Relaxed surfaces of ScSbO4 (I41md)

Miller indices refer to the conventional cell with roughly a = 6.7 Å, c = 6.3 Å. A slab's termination, or an adsorbate's site, needn't be the most stable one. Unless it was free, the lattice is the bulk crystal's, which may come from another functional.

A (100) slab (32 O, 8 Sb and 8 Sc atoms), relaxed in r2SCAN:
48
Lattice="6.3825 0 0 0 6.6747 0 0 0 27.5034" pbc="T T F"
O 4.668 0 7.306
O 1.714 0 7.463
Sc 6.315 0 8.389
Sb 3.25 0 8.571
O 6.246 2.1 8.598
O 6.246 4.574 8.598
O 3.277 2.101 8.692
O 3.277 4.573 8.692
Sc 1.527 3.337 8.887
Sb 4.801 3.337 8.954
O 4.678 0 9.933
O 1.652 0 10.002
O 1.472 3.337 10.829
O 4.878 3.337 10.9
Sc 4.729 0 11.929
Sb 1.651 0 11.966
O 3.099 1.31 12.045
O 3.099 5.365 12.045
O 0.083 1.302 12.106
O 0.083 5.373 12.106
Sb 0.06 3.337 12.198
Sc 3.139 3.337 12.261
O 1.503 3.337 13.465
O 4.89 3.337 13.45
O 4.694 0 14.038
O 1.699 0 14.053
Sc 6.33 0 15.243
Sb 3.251 0 15.305
O 3.274 2.036 15.398
O 3.274 4.639 15.398
O 6.29 2.027 15.459
Sb 4.842 3.337 15.538
O 6.29 4.647 15.459
Sc 1.538 3.337 15.575
O 1.687 0 16.604
O 4.663 0 16.674
O 4.843 3.337 17.501
O 1.486 3.337 17.57
Sb 1.61 0 18.549
Sc 4.718 0 18.616
O 0.086 1.236 18.812
O 0.086 5.439 18.812
O 3.055 1.237 18.905
Sb 0.059 3.337 18.932
O 3.055 5.437 18.905
Sc 3.124 3.337 19.115
O 4.906 3.337 20.041
O 1.477 3.337 20.198

A (110) slab (24 O, 6 Sb and 6 Sc atoms), relaxed in r2SCAN:
36
Lattice="5.6973 0 0 -2.1223 5.2873 0 0 0 28.5316" pbc="T T F"
O 0.256 1.606 7.429
O 2.096 4.505 7.355
Sc 1.688 2.774 8.272
Sb 5.582 0.033 8.419
O 3.636 3.495 9.106
O 1.662 0.726 9.293
O 0.699 3.535 9.82
O 4.451 0.729 9.886
Sc -1.046 2.713 10.708
Sb 0.66 5.268 10.743
O -0.913 4.554 11.634
O 2.936 1.788 11.654
O 0.182 1.932 12.155
O 1.84 4.427 12.188
Sc 0.002 0.073 13.086
Sb 1.737 2.623 13.086
O 1.68 0.911 14.001
O 3.35 3.407 14.007
O 4.529 0.911 14.531
O 0.501 3.407 14.525
Sc 2.85 0.073 15.446
Sb 4.585 2.623 15.446
O -1.009 4.427 16.343
O 3.03 1.932 16.377
O 0.087 1.788 16.877
O 1.936 4.554 16.898
Sc 1.803 2.713 17.823
Sb 3.508 5.268 17.788
O 1.602 0.729 18.646
O 3.548 3.535 18.712
O 4.511 0.726 19.239
O 0.787 3.495 19.426
Sb 2.733 0.033 20.112
Sc 4.537 2.774 20.26
O 3.105 1.606 21.103
O -0.753 4.505 21.177
